Relaxed crystal structures

NaFe2F6 (P1), relaxed in r2SCAN+U:
{"group": "P1", "cell": {"a": 5.451, "b": 5.453, "c": 5.538, "alpha": 118.81, "beta": 90.91, "gamma": 119.59}, "sites": [["Na", "1a", 0, 0, 0], ["Fe", "1a", 0.2776, 0.5502, 0.826], ["Fe", "1a", 0.776, 0.5478, 0.3218], ["F", "1a", 0.041, 0.6455, 0.0699], ["F", "1a", 0.1037, 0.6308, 0.5874], ["F", "1a", 0.4323, 0.4644, 0.0808], ["F", "1a", 0.53, 0.4885, 0.5996], ["F", "1a", 0.6088, 0.0306, 0.0723], ["F", "1a", 0.9663, 0.0701, 0.5999]]}

Fe4F11 (P1), relaxed in r2SCAN+U:
{"group": "P1", "cell": {"a": 5.201, "b": 5.355, "c": 9.569, "alpha": 98.56, "beta": 95.91, "gamma": 121.76}, "sites": [["Fe", "1a", 0.99, 0.98, 0], ["Fe", "1a", 0.7701, 0.4195, 0.2274], ["Fe", "1a", 0.3971, 0.0596, 0.5294], ["Fe", "1a", 0.1976, 0.531, 0.7634], ["F", "1a", 0.3676, 0.318, 0.1178], ["F", "1a", 0.7647, 0.0762, 0.1171], ["F", "1a", 0.9962, 0.7134, 0.1063], ["F", "1a", 0.0113, 0.7439, 0.405], ["F", "1a", 1.1937, 1.2193, 0.6203], ["F", "1a", 0.5612, 0.1485, 0.3686], ["F", "1a", 0.7935, 0.387, 0.6472], ["F", "1a", -0.0048, 0.2467, 0.8748], ["F", "1a", 0.406, 0.7832, 0.6263], ["F", "1a", 0.5937, 0.6565, 0.868], ["F", "1a", 0.201, 0.8656, 0.8672]]}

FeF3 (P63/mmc), relaxed in r2SCAN+U:
{"group": "P6_3/mmc", "cell": {"a": 5.592, "c": 9.586}, "sites": [["Fe", "4f", "1/3", "2/3", 0.1077], ["F", "6g", 0.5, 0, 0], ["F", "6h", 0.1865, 0.373, 0.25]]}

FeF3 (C2), relaxed in r2SCAN+U:
{"group": "C2", "cell": {"a": 13.47, "b": 7.711, "c": 4.825, "beta": 94.65}, "sites": [["Fe", "2a", 0, 0, 0], ["Fe", "4c", 0.136, 0.5869, 0.9546], ["Fe", "4c", 0.1702, 0.2299, 0.5157], ["F", "2a", 0, 0.5213, 0], ["F", "4c", 0.071, 0.8044, 0.8375], ["F", "4c", 0.0723, 0.0781, 0.3275], ["F", "4c", 0.1012, 0.4254, 0.6411], ["F", "4c", 0.1122, 0.1217, 0.8324], ["F", "4c", 0.1811, 0.4021, 0.1993], ["F", "4c", 0.2074, 0.7373, 0.2426], ["F", "4c", 0.2452, 0.6086, 0.7293]]}

FeF3 (R32), relaxed in PBE+U:
{"group": "R32", "cell": {"a": 5.478, "c": 35.325}, "sites": [["Fe", "3a", 0, 0, 0], ["Fe", "6c", 0, 0, 0.2688], ["Fe", "6c", 0, 0, 0.4606], ["F", "18f", 0.3337, 0.186, 0.0322], ["F", "18f", 0.0005, 0.45, 0.0961], ["F", "9e", 0.7384, 0, 0.5]]}

NaFeF4 (R-3), relaxed in r2SCAN+U:
{"group": "R-3", "cell": {"a": 5.491, "c": 27.199}, "sites": [["Fe", "3a", 0, 0, 0], ["Fe", "6c", 0, 0, 0.2536], ["Na", "3b", 0, 0, 0.5], ["Na", "6c", 0, 0, 0.1382], ["F", "18f", 0.328, 0.2322, 0.0404], ["F", "18f", 0.9611, 0.3779, 0.1232]]}
